Relaxed structures from a DFT study of an adlayer of N(CH3)2 on W(110)

They can include metastable forms and reference structures, such as a clean host or a free molecule. Learned potentials proposed many of the starting structures, and made any amorphous part.

A slab (C2H6NW64), relaxed in rev-vdW-DF2 with the first 32 atoms held:
73
Lattice="10.9878 0 0 -3.6626 10.3594 0 0 0 25" pbc="T T F"
W 0 0 6
W 2.747 0 6
W 5.494 0 6
W 8.241 0 6
W -0.916 2.59 6
W 1.831 2.59 6
W 4.578 2.59 6
W 7.325 2.59 6
W -1.831 5.18 6
W 0.916 5.18 6
W 3.663 5.18 6
W 6.41 5.18 6
W -2.747 7.769 6
W 0 7.769 6
W 2.747 7.769 6
W 5.494 7.769 6
W 0.916 1.295 8.243
W 3.663 1.295 8.243
W 6.41 1.295 8.243
W 9.156 1.295 8.243
W 0 3.885 8.243
W 2.747 3.885 8.243
W 5.494 3.885 8.243
W 8.241 3.885 8.243
W -0.916 6.475 8.243
W 1.831 6.475 8.243
W 4.578 6.475 8.243
W 7.325 6.475 8.243
W -1.831 9.064 8.243
W 0.916 9.064 8.243
W 3.663 9.064 8.243
W 6.41 9.064 8.243
W 0.001 0.004 10.485
W 2.75 0.001 10.493
W 8.24 0 10.476
W -0.916 2.593 10.486
W 1.829 2.588 10.493
W 4.577 2.586 10.485
W 7.326 2.59 10.476
W 0.913 5.182 10.489
W 3.652 5.181 10.487
W 6.401 5.188 10.501
W 9.149 5.191 10.493
W -2.737 7.768 10.487
W 0.002 7.768 10.489
W 2.755 7.758 10.493
W 5.502 7.761 10.501
W 1.831 10.356 10.486
W 6.416 1.283 12.648
W 9.15 1.306 12.648
W 5.487 3.846 12.624
W 8.239 3.873 12.645
W 3.664 9.076 12.645
W 6.416 9.103 12.624
W 0.923 1.302 12.659
W 3.655 1.288 12.659
W -0.002 3.89 12.657
W 2.735 3.89 12.651
W 7.313 6.439 12.748
W -0.939 6.476 12.661
W 1.855 6.473 12.661
W 4.59 6.51 12.748
W -1.819 9.059 12.652
W 0.918 9.059 12.657
N 5.951 6.473 14.49
H 5.841 4.339 14.836
H 6.063 8.606 14.841
C 5.904 5.3 15.391
C 5.997 7.644 15.394
H 6.822 5.233 16.004
H 5.079 7.71 16.005
H 5.022 5.357 16.052
H 6.878 7.584 16.056

A slab (C4H12N2W64), relaxed in rev-vdW-DF2 with the first 32 atoms held:
82
Lattice="10.9878 0 0 -3.6626 10.3594 0 0 0 25" pbc="T T F"
W 0 0 6
W 2.747 0 6
W 5.494 0 6
W 8.241 0 6
W -0.916 2.59 6
W 1.831 2.59 6
W 4.578 2.59 6
W 7.325 2.59 6
W -1.831 5.18 6
W 0.916 5.18 6
W 3.663 5.18 6
W 6.41 5.18 6
W -2.747 7.769 6
W 0 7.769 6
W 2.747 7.769 6
W 5.494 7.769 6
W 0.916 1.295 8.243
W 3.663 1.295 8.243
W 6.41 1.295 8.243
W 9.156 1.295 8.243
W 0 3.885 8.243
W 2.747 3.885 8.243
W 5.494 3.885 8.243
W 8.241 3.885 8.243
W -0.916 6.475 8.243
W 1.831 6.475 8.243
W 4.578 6.475 8.243
W 7.325 6.475 8.243
W -1.831 9.064 8.243
W 0.916 9.064 8.243
W 3.663 9.064 8.243
W 6.41 9.064 8.243
W 2.741 0.015 10.49
W 5.494 0.003 10.493
W 8.23 -0.001 10.484
W 10.978 0.01 10.487
W -0.906 2.58 10.487
W 1.842 2.59 10.484
W 4.578 2.586 10.493
W 7.332 2.575 10.49
W 0.909 5.195 10.49
W 3.663 5.183 10.493
W 6.399 5.179 10.484
W 9.147 5.19 10.487
W -2.737 7.759 10.487
W 0.011 7.77 10.484
W 2.747 7.766 10.493
W 5.5 7.754 10.49
W 0.006 3.908 12.609
W 8.235 3.861 12.609
W 6.404 9.04 12.61
W -1.825 9.088 12.609
W 0.902 1.262 12.74
W 3.645 1.304 12.663
W 6.428 1.286 12.663
W 9.171 1.327 12.741
W 2.755 3.886 12.651
W 5.486 3.883 12.651
W -0.93 6.442 12.741
W 1.813 6.484 12.663
W 4.596 6.465 12.663
W 7.339 6.506 12.74
W 0.923 9.066 12.651
W 3.655 9.062 12.651
N -0.456 1.292 14.491
N 8.699 6.47 14.491
H -0.246 3.41 14.842
H 8.493 4.349 14.833
H -2.08 8.587 14.844
H 6.665 9.531 14.835
C 10.44 0.127 15.391
C -0.361 2.454 15.395
C 8.604 5.304 15.39
C -2.196 7.63 15.396
H 0.364 0.029 16.01
H 9.558 0.219 16.05
H 9.718 2.55 16.017
H -1.474 5.206 16.012
H 7.72 5.396 16.046
H 7.88 7.727 16.015
H 0.523 2.357 16.052
H -1.315 7.533 16.055

A slab (C4H12N2W64), relaxed in rev-vdW-DF2 with the first 32 atoms held:
82
Lattice="10.9878 0 0 -3.6626 10.3594 0 0 0 25" pbc="T T F"
W 0 0 6
W 2.747 0 6
W 5.494 0 6
W 8.241 0 6
W -0.916 2.59 6
W 1.831 2.59 6
W 4.578 2.59 6
W 7.325 2.59 6
W -1.831 5.18 6
W 0.916 5.18 6
W 3.663 5.18 6
W 6.41 5.18 6
W -2.747 7.769 6
W 0 7.769 6
W 2.747 7.769 6
W 5.494 7.769 6
W 0.916 1.295 8.243
W 3.663 1.295 8.243
W 6.41 1.295 8.243
W 9.156 1.295 8.243
W 0 3.885 8.243
W 2.747 3.885 8.243
W 5.494 3.885 8.243
W 8.241 3.885 8.243
W -0.916 6.475 8.243
W 1.831 6.475 8.243
W 4.578 6.475 8.243
W 7.325 6.475 8.243
W -1.831 9.064 8.243
W 0.916 9.064 8.243
W 3.663 9.064 8.243
W 6.41 9.064 8.243
W -0.916 2.59 10.484
W 1.832 2.591 10.478
W 4.578 2.59 10.483
W 7.326 2.591 10.478
W -1.831 5.179 10.483
W 0.915 5.179 10.478
W 3.662 5.179 10.483
W 6.409 5.179 10.479
W -0.01 7.78 10.501
W 2.732 7.783 10.493
W 5.484 7.78 10.501
W 8.225 7.783 10.494
W -3.647 10.346 10.494
W -0.905 10.348 10.501
W 1.847 10.346 10.494
W 4.588 10.349 10.501
W 0.928 1.303 12.638
W 3.671 1.333 12.623
W 6.422 1.305 12.638
W 9.164 1.333 12.624
W -0.923 6.436 12.624
W 4.571 6.437 12.623
W 1.819 6.465 12.638
W 7.313 6.466 12.638
W 0.014 3.879 12.651
W 2.733 3.891 12.65
W 5.508 3.88 12.651
W 8.227 3.89 12.651
W 0.921 9.03 12.753
W 6.413 9.029 12.754
W -1.835 9.099 12.753
W 3.658 9.1 12.752
N -0.456 9.066 14.492
N 5.033 9.059 14.493
H 3.276 0.839 14.843
H -0.524 6.934 14.846
H 4.955 6.925 14.841
H 8.782 0.833 14.854
C -0.493 7.897 15.397
C 4.999 7.888 15.394
C -0.419 10.236 15.396
C 5.07 10.227 15.399
H 5.914 7.835 16.014
H -1.387 7.939 16.046
H 0.415 7.854 16.027
H 0.474 10.194 16.046
H -1.328 10.282 16.025
H 4.156 10.277 16.02
H 4.112 7.932 16.052
H 5.956 10.175 16.057

A slab (C4H12N2W64), relaxed in rev-vdW-DF2 with the first 32 atoms held:
82
Lattice="10.9878 0 0 -3.6626 10.3594 0 0 0 25" pbc="T T F"
W 0 0 6
W 2.747 0 6
W 5.494 0 6
W 8.241 0 6
W -0.916 2.59 6
W 1.831 2.59 6
W 4.578 2.59 6
W 7.325 2.59 6
W -1.831 5.18 6
W 0.916 5.18 6
W 3.663 5.18 6
W 6.41 5.18 6
W -2.747 7.769 6
W 0 7.769 6
W 2.747 7.769 6
W 5.494 7.769 6
W 0.916 1.295 8.243
W 3.663 1.295 8.243
W 6.41 1.295 8.243
W 9.156 1.295 8.243
W 0 3.885 8.243
W 2.747 3.885 8.243
W 5.494 3.885 8.243
W 8.241 3.885 8.243
W -0.916 6.475 8.243
W 1.831 6.475 8.243
W 4.578 6.475 8.243
W 7.325 6.475 8.243
W -1.831 9.064 8.243
W 0.916 9.064 8.243
W 3.663 9.064 8.243
W 6.41 9.064 8.243
W 2.739 0.009 10.491
W 5.49 0.002 10.477
W 8.232 0.005 10.485
W 10.982 0.009 10.503
W -0.91 2.581 10.503
W 1.84 2.585 10.485
W 4.582 2.588 10.477
W 7.333 2.581 10.491
W 0.907 5.185 10.485
W 3.657 5.189 10.503
W 6.402 5.189 10.491
W 9.152 5.182 10.477
W -2.743 7.768 10.477
W 0.008 7.761 10.491
W 2.753 7.76 10.503
W 5.502 7.764 10.485
W 2.748 3.841 12.619
W -0.002 3.928 12.619
W 5.495 3.867 12.646
W 8.239 3.902 12.646
W -1.83 9.047 12.646
W 6.411 9.021 12.619
W 0.914 9.082 12.646
W 3.661 9.108 12.619
W 0.899 1.254 12.749
W 3.648 1.282 12.654
W 6.424 1.307 12.654
W 9.173 1.336 12.749
W 4.561 6.434 12.749
W -0.901 6.487 12.654
W 1.848 6.516 12.749
W 7.311 6.462 12.654
N -0.458 1.295 14.498
N 3.205 6.475 14.498
H -0.325 3.426 14.845
H 3.086 4.344 14.846
H 3.337 8.606 14.846
H 6.749 9.524 14.846
C 10.474 0.126 15.401
C -0.408 2.466 15.399
C 3.149 5.305 15.4
C 3.255 7.646 15.399
H 0.399 0.057 16.021
H 9.658 2.545 16.004
H 4.062 5.236 16.02
H 2.333 7.724 16.004
H 9.587 0.188 16.058
H 0.468 2.397 16.07
H 2.262 5.367 16.057
H 4.131 7.576 16.07

A slab (C4H12N2W64), relaxed in rev-vdW-DF2 with the first 32 atoms held:
82
Lattice="10.9878 0 0 -3.6626 10.3594 0 0 0 25" pbc="T T F"
W 0 0 6
W 2.747 0 6
W 5.494 0 6
W 8.241 0 6
W -0.916 2.59 6
W 1.831 2.59 6
W 4.578 2.59 6
W 7.325 2.59 6
W -1.831 5.18 6
W 0.916 5.18 6
W 3.663 5.18 6
W 6.41 5.18 6
W -2.747 7.769 6
W 0 7.769 6
W 2.747 7.769 6
W 5.494 7.769 6
W 0.916 1.295 8.243
W 3.663 1.295 8.243
W 6.41 1.295 8.243
W 9.156 1.295 8.243
W 0 3.885 8.243
W 2.747 3.885 8.243
W 5.494 3.885 8.243
W 8.241 3.885 8.243
W -0.916 6.475 8.243
W 1.831 6.475 8.243
W 4.578 6.475 8.243
W 7.325 6.475 8.243
W -1.831 9.064 8.243
W 0.916 9.064 8.243
W 3.663 9.064 8.243
W 6.41 9.064 8.243
W 5.483 0.009 10.489
W 8.241 -0.001 10.49
W 1.845 2.586 10.488
W 4.567 2.597 10.496
W 7.324 2.588 10.479
W 10.071 2.588 10.473
W 0.922 5.185 10.507
W 3.651 5.2 10.494
W 6.41 5.185 10.486
W 9.149 5.183 10.485
W -2.74 7.755 10.496
W 0.01 7.758 10.5
W 2.752 7.768 10.491
W 5.496 7.77 10.494
W -0.912 10.35 10.472
W 7.321 10.355 10.482
W 0.891 1.264 12.614
W 6.429 1.309 12.647
W -0.021 3.838 12.611
W 5.526 3.911 12.619
W 8.244 3.89 12.643
W -1.828 9.066 12.635
W 0.907 9.121 12.626
W 3.669 9.065 12.65
W 3.691 1.329 12.734
W 9.138 1.292 12.651
W 2.716 3.85 12.743
W -0.898 6.514 12.75
W 4.548 6.487 12.657
W 7.354 6.483 12.666
W 6.407 9.052 12.66
W 1.83 6.413 12.752
N 3.205 2.57 14.498
N 0.465 6.508 14.497
H 1.226 1.769 14.842
H 0.613 8.651 14.807
H 5.159 3.426 14.853
H 0.322 4.398 14.881
C 2.144 2.066 15.395
C 4.294 2.999 15.402
C 0.4 5.361 15.425
C 0.529 7.696 15.372
H 2.499 1.186 15.96
H 4.691 2.145 15.982
H 1.314 5.304 16.048
H 1.408 7.638 16.039
H -0.391 7.793 15.979
H 1.825 2.845 16.113
H 3.933 3.778 16.098
H -0.484 5.444 16.082

A slab (C6H18N3W64), relaxed in rev-vdW-DF2 with the first 32 atoms held:
91
Lattice="10.9878 0 0 -3.6626 10.3594 0 0 0 25" pbc="T T F"
W 0 0 6
W 2.747 0 6
W 5.494 0 6
W 8.241 0 6
W -0.916 2.59 6
W 1.831 2.59 6
W 4.578 2.59 6
W 7.325 2.59 6
W -1.831 5.18 6
W 0.916 5.18 6
W 3.663 5.18 6
W 6.41 5.18 6
W -2.747 7.769 6
W 0 7.769 6
W 2.747 7.769 6
W 5.494 7.769 6
W 0.916 1.295 8.243
W 3.663 1.295 8.243
W 6.41 1.295 8.243
W 9.156 1.295 8.243
W 0 3.885 8.243
W 2.747 3.885 8.243
W 5.494 3.885 8.243
W 8.241 3.885 8.243
W -0.916 6.475 8.243
W 1.831 6.475 8.243
W 4.578 6.475 8.243
W 7.325 6.475 8.243
W -1.831 9.064 8.243
W 0.916 9.064 8.243
W 3.663 9.064 8.243
W 6.41 9.064 8.243
W 2.745 0.003 10.479
W 5.484 0.003 10.482
W 8.233 0.01 10.489
W 10.981 0.011 10.488
W -0.905 2.587 10.482
W 1.833 2.587 10.479
W 4.586 2.578 10.488
W 7.333 2.58 10.488
W 0.908 5.191 10.503
W 3.646 5.191 10.49
W 6.398 5.191 10.488
W 9.143 5.196 10.49
W -2.731 7.758 10.491
W 0.008 7.758 10.503
W 2.761 7.754 10.49
W 5.506 7.758 10.488
W 0 3.843 12.617
W 2.74 3.869 12.639
W 5.488 3.863 12.611
W 8.239 3.911 12.603
W 3.665 9.039 12.604
W -1.823 9.08 12.639
W 0.917 9.107 12.618
W 6.416 9.086 12.611
W 0.908 1.288 12.655
W 3.671 1.302 12.656
W 6.43 1.333 12.742
W 9.138 1.257 12.741
W 7.328 6.443 12.746
W 4.576 6.506 12.746
W 1.833 6.434 12.754
W -0.918 6.515 12.753
N 7.786 1.298 14.498
N 0.457 6.468 14.497
N 5.952 6.474 14.492
H 8.003 3.417 14.84
H 0.352 4.336 14.84
H 5.753 4.355 14.846
H 6.149 8.594 14.845
H 3.91 9.541 14.848
H 0.562 8.597 14.856
C 7.692 0.137 15.401
C 7.888 2.463 15.396
C 0.41 5.296 15.395
C 5.867 5.312 15.395
C 0.5 7.634 15.404
C 6.037 7.637 15.395
H 8.604 0.037 16.019
H 6.981 2.565 16.022
H 1.326 5.232 16.012
H 6.781 5.219 16.013
H -0.419 7.695 16.017
H 5.125 7.729 16.015
H 6.812 0.237 16.064
H 8.773 2.364 16.052
H -0.474 5.353 16.057
H 4.988 5.406 16.059
H 6.919 7.544 16.057
H 1.381 7.572 16.071

A slab (C6H18N3W64), relaxed in rev-vdW-DF2 with the first 32 atoms held:
91
Lattice="10.9878 0 0 -3.6626 10.3594 0 0 0 25" pbc="T T F"
W 0 0 6
W 2.747 0 6
W 5.494 0 6
W 8.241 0 6
W -0.916 2.59 6
W 1.831 2.59 6
W 4.578 2.59 6
W 7.325 2.59 6
W -1.831 5.18 6
W 0.916 5.18 6
W 3.663 5.18 6
W 6.41 5.18 6
W -2.747 7.769 6
W 0 7.769 6
W 2.747 7.769 6
W 5.494 7.769 6
W 0.916 1.295 8.243
W 3.663 1.295 8.243
W 6.41 1.295 8.243
W 9.156 1.295 8.243
W 0 3.885 8.243
W 2.747 3.885 8.243
W 5.494 3.885 8.243
W 8.241 3.885 8.243
W -0.916 6.475 8.243
W 1.831 6.475 8.243
W 4.578 6.475 8.243
W 7.325 6.475 8.243
W -1.831 9.064 8.243
W 0.916 9.064 8.243
W 3.663 9.064 8.243
W 6.41 9.064 8.243
W 8.245 0 10.481
W 1.832 2.585 10.476
W 4.557 2.599 10.49
W 7.317 2.597 10.499
W 10.06 2.597 10.486
W -1.823 5.177 10.47
W 0.932 5.175 10.489
W 3.66 5.174 10.502
W 6.416 5.169 10.49
W 0.008 7.776 10.508
W 2.735 7.787 10.491
W 5.492 7.774 10.474
W 8.233 7.777 10.481
W -3.656 10.349 10.493
W -0.908 10.348 10.504
W 1.834 10.354 10.488
W 0.913 1.302 12.636
W 6.405 1.255 12.615
W 3.646 1.353 12.623
W -0.045 3.86 12.618
W -0.93 6.431 12.602
W 4.613 6.515 12.608
W 7.338 6.516 12.609
W 3.641 9.06 12.65
W 9.152 1.269 12.65
W 8.214 3.843 12.736
W 2.801 3.92 12.741
W 5.522 3.932 12.741
W 1.8 6.433 12.745
W 6.429 9.087 12.659
W 0.909 8.996 12.755
W -1.81 9.109 12.752
N 6.882 3.894 14.503
N 2.264 5.149 14.507
N -0.453 9.086 14.505
H 3.372 0.864 14.826
H 0.282 4.331 14.819
H 6.972 6.025 14.846
H 6.736 1.768 14.856
H 4.194 6.013 14.887
H -0.608 6.974 14.872
C 6.834 2.726 15.406
C 1.195 4.63 15.381
C 7.003 5.062 15.399
C 3.329 5.584 15.43
C -0.526 7.933 15.423
C -0.383 10.268 15.387
H 1.547 3.747 15.944
H 2.359 0.007 15.994
H 7.765 2.642 16
H 3.712 4.732 16.025
H 7.952 5.022 15.963
H 0.385 7.866 16.048
H 5.97 2.805 16.093
H 6.164 5.101 16.12
H 0.858 5.401 16.101
H 2.95 6.364 16.118
H -1.412 8.017 16.081
H 0.494 10.197 16.057

A slab (C6H18N3W64), relaxed in rev-vdW-DF2 with the first 32 atoms held:
91
Lattice="10.9878 0 0 -3.6626 10.3594 0 0 0 25" pbc="T T F"
W 0 0 6
W 2.747 0 6
W 5.494 0 6
W 8.241 0 6
W -0.916 2.59 6
W 1.831 2.59 6
W 4.578 2.59 6
W 7.325 2.59 6
W -1.831 5.18 6
W 0.916 5.18 6
W 3.663 5.18 6
W 6.41 5.18 6
W -2.747 7.769 6
W 0 7.769 6
W 2.747 7.769 6
W 5.494 7.769 6
W 0.916 1.295 8.243
W 3.663 1.295 8.243
W 6.41 1.295 8.243
W 9.156 1.295 8.243
W 0 3.885 8.243
W 2.747 3.885 8.243
W 5.494 3.885 8.243
W 8.241 3.885 8.243
W -0.916 6.475 8.243
W 1.831 6.475 8.243
W 4.578 6.475 8.243
W 7.325 6.475 8.243
W -1.831 9.064 8.243
W 0.916 9.064 8.243
W 3.663 9.064 8.243
W 6.41 9.064 8.243
W -0.916 2.592 10.47
W 1.846 2.586 10.49
W 4.567 2.594 10.494
W 7.323 2.589 10.466
W 0.918 5.183 10.508
W 3.648 5.196 10.491
W 6.411 5.185 10.474
W 9.149 5.187 10.482
W 0.009 7.759 10.5
W 2.742 7.771 10.488
W 5.487 7.78 10.504
W 8.24 7.767 10.499
W -0.909 10.348 10.473
W -3.657 10.353 10.482
W 1.829 10.356 10.493
W 4.586 10.351 10.499
W 0.899 1.257 12.61
W 6.428 1.323 12.637
W 9.145 1.332 12.615
W -0.014 3.844 12.614
W 5.532 3.899 12.609
W 8.239 3.904 12.639
W 4.543 6.449 12.619
W -1.85 9.066 12.638
W 0.928 9.118 12.627
W 3.694 1.327 12.735
W 2.711 3.843 12.742
W 1.815 6.414 12.74
W 7.356 6.473 12.655
W 3.68 9.106 12.735
W -0.9 6.516 12.753
W 6.393 9.02 12.751
N 3.206 2.567 14.504
N 0.453 6.504 14.504
N 5.034 9.066 14.501
H 8.783 0.839 14.839
H 1.229 1.766 14.843
H 4.927 6.937 14.85
H 0.591 8.641 14.826
H 5.168 3.398 14.856
H 0.311 4.389 14.87
C 2.144 2.068 15.398
C 4.292 2.998 15.408
C 0.39 5.349 15.42
C 0.501 7.685 15.387
C 4.993 7.898 15.403
C 5.082 10.238 15.397
H 2.497 1.191 15.969
H 4.672 2.148 16.007
H 1.304 5.286 16.042
H -0.426 7.774 15.985
H 5.913 7.833 16.015
H 5.974 10.193 16.049
H 4.172 10.295 16.026
H 1.821 2.851 16.111
H 3.935 3.792 16.089
H -0.495 5.426 16.08
H 1.371 7.624 16.068
H 4.114 7.957 16.072

A slab (C6H18N3W64), relaxed in rev-vdW-DF2 with the first 32 atoms held:
91
Lattice="10.9878 0 0 -3.6626 10.3594 0 0 0 25" pbc="T T F"
W 0 0 6
W 2.747 0 6
W 5.494 0 6
W 8.241 0 6
W -0.916 2.59 6
W 1.831 2.59 6
W 4.578 2.59 6
W 7.325 2.59 6
W -1.831 5.18 6
W 0.916 5.18 6
W 3.663 5.18 6
W 6.41 5.18 6
W -2.747 7.769 6
W 0 7.769 6
W 2.747 7.769 6
W 5.494 7.769 6
W 0.916 1.295 8.243
W 3.663 1.295 8.243
W 6.41 1.295 8.243
W 9.156 1.295 8.243
W 0 3.885 8.243
W 2.747 3.885 8.243
W 5.494 3.885 8.243
W 8.241 3.885 8.243
W -0.916 6.475 8.243
W 1.831 6.475 8.243
W 4.578 6.475 8.243
W 7.325 6.475 8.243
W -1.831 9.064 8.243
W 0.916 9.064 8.243
W 3.663 9.064 8.243
W 6.41 9.064 8.243
W 2.734 0.009 10.49
W 5.486 0.011 10.486
W 8.242 0.002 10.479
W 10.978 0.003 10.483
W 1.84 2.582 10.487
W 4.58 2.592 10.482
W 7.315 2.595 10.502
W 10.07 2.587 10.493
W 0.907 5.188 10.487
W 3.665 5.183 10.493
W 6.419 5.175 10.502
W 9.155 5.177 10.482
W -2.739 7.758 10.486
W 0.012 7.761 10.49
W 2.757 7.767 10.483
W 5.493 7.768 10.479
W 6.389 1.264 12.626
W -0.027 3.865 12.61
W 2.774 3.905 12.61
W 7.346 6.505 12.626
W -1.831 9.045 12.614
W 0.916 9.084 12.613
W 3.675 9.053 12.645
W 6.398 9.076 12.645
W 0.927 1.331 12.741
W 3.637 1.261 12.729
W 9.178 1.275 12.651
W 8.221 3.843 12.734
W 5.514 3.927 12.734
W 1.82 6.439 12.741
W -0.89 6.508 12.729
W 4.557 6.495 12.651
N 2.277 1.288 14.495
N 6.868 3.885 14.496
N 0.47 6.482 14.496
H 6.787 1.752 14.839
H 6.951 6.017 14.84
H 0.662 8.609 14.826
H -1.581 9.521 14.826
H 2.478 3.4 14.857
H 0.266 4.371 14.858
C 2.183 0.117 15.385
C 2.353 2.444 15.406
C 6.834 2.714 15.394
C 6.901 5.055 15.395
C 0.394 5.326 15.407
C 0.564 7.653 15.385
H 3.089 0.018 16.014
H 1.294 0.2 16.037
H 1.433 2.536 16.013
H 7.752 2.656 16.011
H 5.982 5.113 16.01
H 1.316 5.233 16.012
H 1.455 7.572 16.035
H -0.34 7.751 16.016
H 3.223 2.343 16.083
H 5.951 2.759 16.059
H 7.783 5.008 16.061
H -0.474 5.428 16.086

A slab (C8H24N4W64), relaxed in rev-vdW-DF2 with the first 32 atoms held:
100
Lattice="10.9878 0 0 -3.6626 10.3594 0 0 0 25" pbc="T T F"
W 0 0 6
W 2.747 0 6
W 5.494 0 6
W 8.241 0 6
W -0.916 2.59 6
W 1.831 2.59 6
W 4.578 2.59 6
W 7.325 2.59 6
W -1.831 5.18 6
W 0.916 5.18 6
W 3.663 5.18 6
W 6.41 5.18 6
W -2.747 7.769 6
W 0 7.769 6
W 2.747 7.769 6
W 5.494 7.769 6
W 0.916 1.295 8.243
W 3.663 1.295 8.243
W 6.41 1.295 8.243
W 9.156 1.295 8.243
W 0 3.885 8.243
W 2.747 3.885 8.243
W 5.494 3.885 8.243
W 8.241 3.885 8.243
W -0.916 6.475 8.243
W 1.831 6.475 8.243
W 4.578 6.475 8.243
W 7.325 6.475 8.243
W -1.831 9.064 8.243
W 0.916 9.064 8.243
W 3.663 9.064 8.243
W 6.41 9.064 8.243
W 2.737 0.012 10.489
W 5.478 0.014 10.488
W 8.231 0.012 10.489
W 10.972 0.014 10.488
W -0.9 2.576 10.488
W 1.841 2.578 10.489
W 4.594 2.576 10.488
W 7.335 2.578 10.489
W 0.906 5.191 10.489
W 3.647 5.194 10.488
W 6.4 5.191 10.489
W 9.141 5.194 10.488
W -2.731 7.755 10.488
W 0.01 7.758 10.489
W 2.763 7.755 10.488
W 5.504 7.758 10.489
W 0 3.861 12.604
W 2.747 3.909 12.603
W 5.494 3.861 12.603
W 8.241 3.909 12.603
W -1.831 9.041 12.604
W 3.663 9.041 12.604
W 0.916 9.088 12.604
W 6.41 9.088 12.604
W 0.917 1.331 12.748
W 3.662 1.259 12.747
W 6.411 1.331 12.748
W 9.156 1.259 12.748
W 1.83 6.439 12.748
W 7.324 6.439 12.748
W -0.914 6.51 12.748
W 4.579 6.51 12.747
N 2.291 1.296 14.496
N 7.783 1.295 14.496
N 0.459 6.473 14.496
N 5.951 6.471 14.496
H 2.491 3.415 14.843
H 7.984 3.413 14.844
H 0.263 4.354 14.843
H 5.753 4.351 14.841
H 0.655 8.592 14.848
H 6.145 8.589 14.849
H -1.573 9.538 14.846
H 3.921 9.536 14.845
C 2.2 0.135 15.398
C 7.691 0.133 15.398
C 2.387 2.459 15.397
C 7.878 2.457 15.397
C 0.37 5.31 15.397
C 5.862 5.307 15.395
C 0.544 7.635 15.399
C 6.036 7.632 15.4
H 3.112 0.04 16.021
H 8.6 0.039 16.023
H 1.481 2.553 16.027
H 6.97 2.552 16.025
H 1.28 5.217 16.021
H 6.773 5.212 16.018
H -0.37 7.728 16.018
H 5.123 7.724 16.02
H 1.318 0.23 16.061
H 6.807 0.227 16.057
H 3.275 2.366 16.051
H 8.764 2.363 16.054
H -0.514 5.402 16.057
H 4.979 5.399 16.057
H 1.424 7.541 16.064
H 6.917 7.538 16.064

A slab (C8H24N4W64), relaxed in rev-vdW-DF2 with the first 32 atoms held:
100
Lattice="10.9878 0 0 -3.6626 10.3594 0 0 0 25" pbc="T T F"
W 0 0 6
W 2.747 0 6
W 5.494 0 6
W 8.241 0 6
W -0.916 2.59 6
W 1.831 2.59 6
W 4.578 2.59 6
W 7.325 2.59 6
W -1.831 5.18 6
W 0.916 5.18 6
W 3.663 5.18 6
W 6.41 5.18 6
W -2.747 7.769 6
W 0 7.769 6
W 2.747 7.769 6
W 5.494 7.769 6
W 0.916 1.295 8.243
W 3.663 1.295 8.243
W 6.41 1.295 8.243
W 9.156 1.295 8.243
W 0 3.885 8.243
W 2.747 3.885 8.243
W 5.494 3.885 8.243
W 8.241 3.885 8.243
W -0.916 6.475 8.243
W 1.831 6.475 8.243
W 4.578 6.475 8.243
W 7.325 6.475 8.243
W -1.831 9.064 8.243
W 0.916 9.064 8.243
W 3.663 9.064 8.243
W 6.41 9.064 8.243
W 2.726 0.011 10.487
W 5.499 0.005 10.504
W 8.224 0.016 10.487
W -0.901 2.588 10.491
W 1.828 2.583 10.504
W 4.585 2.577 10.491
W 7.328 2.587 10.473
W -1.826 5.185 10.504
W 0.899 5.196 10.487
W 3.666 5.178 10.473
W 6.389 5.19 10.487
W -2.74 7.757 10.491
W 0.002 7.767 10.473
W 2.762 7.767 10.491
W 5.491 7.763 10.504
W -3.659 10.358 10.473
W 9.104 1.277 12.615
W 8.22 3.844 12.6
W 2.779 3.918 12.6
W 5.493 3.94 12.615
W 1.779 6.457 12.615
W 0.895 9.024 12.6
W -1.832 9.12 12.615
W 6.442 9.097 12.6
W 6.389 1.228 12.743
W 0.973 1.337 12.743
W 3.694 1.344 12.744
W -0.036 3.839 12.744
W -0.936 6.407 12.743
W 4.635 6.517 12.743
W 7.357 6.524 12.744
W 3.627 9.018 12.744
N 5.052 1.321 14.511
N 0.434 2.565 14.512
N -2.272 6.502 14.512
N 4.097 7.744 14.512
H 9.445 1.743 14.823
H 5.167 3.456 14.832
H 2.121 6.922 14.823
H -2.156 8.638 14.831
H 2.366 3.427 14.879
H 8.545 4.392 14.874
H 6.027 8.607 14.879
H 1.223 9.57 14.871
C 4.987 0.166 15.425
C -0.632 2.044 15.387
C 5.185 2.496 15.392
C 1.499 3.009 15.429
C 8.652 5.347 15.426
C 3.031 7.223 15.387
C -2.138 7.678 15.392
C 5.162 8.188 15.429
H 5.91 0.085 16.032
H -0.275 1.162 15.951
H 1.881 2.164 16.035
H 6.134 2.451 15.958
H -1.411 5.266 16.03
H 3.388 6.341 15.951
H 5.545 7.342 16.034
H -1.189 7.632 15.957
H 4.115 0.254 16.102
H 4.344 2.557 16.111
H -0.973 2.814 16.107
H 1.121 3.798 16.108
H 7.783 5.438 16.107
H 8.008 7.739 16.11
H 2.69 7.993 16.107
H 4.784 8.976 16.11
